Relaxed surfaces of UPb2O5 (P21/c)

Miller indices refer to the conventional cell with roughly a = 8.2 Å, b = 5.7 Å, c = 11.9 Å, beta = 109.0°. A slab's termination, or an adsorbate's site, needn't be the most stable one. Unless it was free, the lattice is the bulk crystal's, which may come from another functional.

A (011) slab (40 O, 16 Pb and 8 U atoms), relaxed in r2SCAN+rVV10:
64
Lattice="8.23 0 0 -3.7 12.5092 0 0 0 24.3929" pbc="T T F"
O -2.25 8.333 7.769
O 2.725 8.439 7.782
Pb 4.337 11.444 7.779
O 3.559 1.891 7.912
Pb 2.153 5.494 7.874
Pb 6.464 5.08 8.013
Pb -0.053 11.506 8.221
O 0.029 1.074 8.479
O 0.365 4.196 8.456
O 6.137 3.079 9.024
O 0.207 9.333 9.006
O 3.717 4.506 9.116
O -2.135 10.937 9.081
O 2.898 10.872 9.362
U -1.851 8.697 9.504
U 2.286 8.753 9.537
U 4.045 2.412 9.599
U -0.101 2.558 9.733
O -1.602 6.41 9.819
O 1.783 6.612 9.765
O 4.173 0.208 10.059
O 4.341 8.184 10.191
O 1.961 2.111 10.399
Pb 4.318 5.934 10.984
O 7.194 1.299 11.079
O -0.188 3.91 11.247
O -1.46 9.034 11.325
O 4.545 2.926 11.387
Pb 0.106 6.172 11.397
O 1.86 9.05 11.376
Pb 2.238 11.903 11.379
Pb -1.884 12.406 11.411
Pb 6.414 2.775 12.981
Pb 2.292 3.278 13.014
O 2.67 6.132 13.016
Pb 4.424 9.01 12.996
O -0.015 12.255 13.006
O 5.99 6.148 13.068
O 4.718 11.272 13.146
O 1.036 1.373 13.313
Pb 0.212 9.247 13.409
O 6.269 0.561 13.994
O 0.189 6.997 14.202
O 4.057 2.464 14.334
O 2.747 8.569 14.628
O -2.098 8.771 14.574
U 0.101 0.114 14.659
U 4.185 0.26 14.793
U 2.244 6.429 14.856
U -1.849 6.484 14.889
O 1.632 4.309 15.031
O 6.665 4.244 15.312
O 0.813 10.676 15.276
O 4.323 5.849 15.387
O -1.607 12.103 15.369
O -0.029 1.598 15.914
O 4.165 10.985 15.937
Pb 4.583 3.676 16.172
Pb -1.934 10.102 16.379
O 4.671 0.781 16.481
Pb 2.377 9.688 16.519
Pb 0.193 3.737 16.614
O 1.805 6.743 16.61
O -1.45 6.848 16.623

A (001) slab (20 O, 8 Pb and 4 U atoms), relaxed in r2SCAN+rVV10 with the first 12 atoms held:
32
Lattice="5.7815 0 0 0 8.23 0 0 0 24.9452" pbc="T T F"
O 4.526 2.277 10.694
O 4.379 5.59 11.004
Pb 0.009 0.035 11.337
O 1.701 6.291 11.348
O 1.841 1.568 11.587
Pb 0.24 4.014 11.689
Pb 3.13 6.066 13.257
O 4.732 0.282 13.359
Pb 2.9 1.815 13.608
O 4.591 3.789 13.597
O 1.489 4.49 13.942
O 1.635 7.803 14.251
Pb 5.45 7.844 7.855
O 3.936 2.274 8.005
Pb 5.658 3.712 7.963
O 4.215 5.445 8.19
O 1.338 6.439 8.543
O 1.19 1.214 8.82
O 3.783 7.997 9.511
U 2.873 1.835 9.688
O 2.054 3.868 9.657
U 2.88 5.92 9.683
U 5.763 0.015 15.257
U 5.771 4.16 15.262
O 4.945 6.212 15.288
O 0.892 2.083 15.435
O 4.081 0.636 16.125
O 4.229 3.641 16.402
O 1.324 4.635 16.755
O 1.045 7.806 16.94
Pb 2.767 6.368 16.982
Pb 2.559 2.236 17.09

A (011) slab (60 O, 24 Pb and 12 U atoms), relaxed in r2SCAN+rVV10 with the first 46 atoms held:
96
Lattice="8.23 0 0 -3.7 12.5092 0 0 0 29.5198" pbc="T T F"
O -0.282 3.861 11.436
Pb -0.035 6.143 11.431
Pb -1.885 12.389 11.448
O 4.441 3.584 11.45
O -1.423 9.053 11.543
Pb 2.366 11.97 11.49
O 1.89 9.395 11.556
O 2.64 5.786 12.837
Pb 6.415 2.792 12.945
Pb 2.164 3.211 12.903
O 5.953 6.129 12.85
O 0.089 11.597 12.943
Pb 4.565 9.039 12.961
O 4.812 11.321 12.957
Pb 0.314 9.244 13.328
O 0.427 1.638 13.769
O 3.74 1.845 14.042
O 6.198 0.321 14.172
O 0.182 6.553 14.16
O 2.591 8.267 14.467
O -2.132 8.413 14.701
U 0 0 14.76
U 4.115 0 14.76
O 6.662 4.096 14.818
U -1.85 6.255 14.76
U 2.265 6.255 14.76
O 1.939 4.242 15.053
O -1.668 12.188 15.348
O 4.348 5.957 15.36
O 0.79 10.665 15.477
O 4.103 10.872 15.75
Pb 4.216 3.265 16.191
O 4.441 0.912 16.577
O -0.282 1.189 16.563
Pb -0.035 3.471 16.558
Pb 2.366 9.298 16.616
Pb -1.885 9.717 16.575
O -1.423 6.381 16.67
O 1.89 6.723 16.683
Pb 2.164 0.539 18.03
O 2.64 3.114 17.964
O 5.953 3.456 17.977
Pb 6.415 0.12 18.072
Pb 4.565 6.367 18.088
O 4.812 8.649 18.084
O 0.089 8.925 18.069
Pb 2.101 5.786 7.932
O 2.668 8.535 7.891
O -2.29 8.807 7.886
Pb 4.511 11.624 7.924
O 3.761 1.969 7.992
Pb 6.323 5.232 8.071
O 0.151 1.34 8.228
Pb 0.409 11.827 8.436
O 0.358 4.416 8.648
O 3.832 4.747 8.921
O 6.164 3.201 9.13
O 0.227 9.529 9.19
O 2.656 11.127 9.228
O -2.172 11.163 9.51
U -1.834 8.918 9.648
U -0.018 2.665 9.69
U 4.091 2.708 9.663
O -1.624 6.656 9.75
U 2.273 8.947 9.651
O 1.848 6.837 9.886
O 4.37 0.59 10.266
O 2.055 2.419 10.309
O 4.336 8.668 10.29
O 7.7 1.151 10.876
Pb 4.206 6.012 11.077
Pb 0.324 6.497 18.443
O -3.17 11.358 18.644
O 0.194 3.842 19.229
O 2.475 10.09 19.211
O 0.16 11.92 19.254
O 2.682 5.673 19.634
O 6.154 5.853 19.77
U 4.548 9.844 19.83
U 2.257 3.562 19.869
U 6.364 3.591 19.871
U 0.439 9.801 19.857
O 6.702 1.346 20.01
O 1.874 1.382 20.292
O 4.303 2.98 20.33
O -1.634 9.308 20.39
O 0.698 7.763 20.599
O 4.172 8.093 20.872
Pb 4.121 0.682 21.084
O 4.379 11.169 21.292
Pb -1.793 7.277 21.449
O 0.769 10.54 21.528
Pb 0.019 0.886 21.595
O 6.82 3.702 21.634
O 1.862 3.975 21.629
Pb 2.429 6.723 21.587
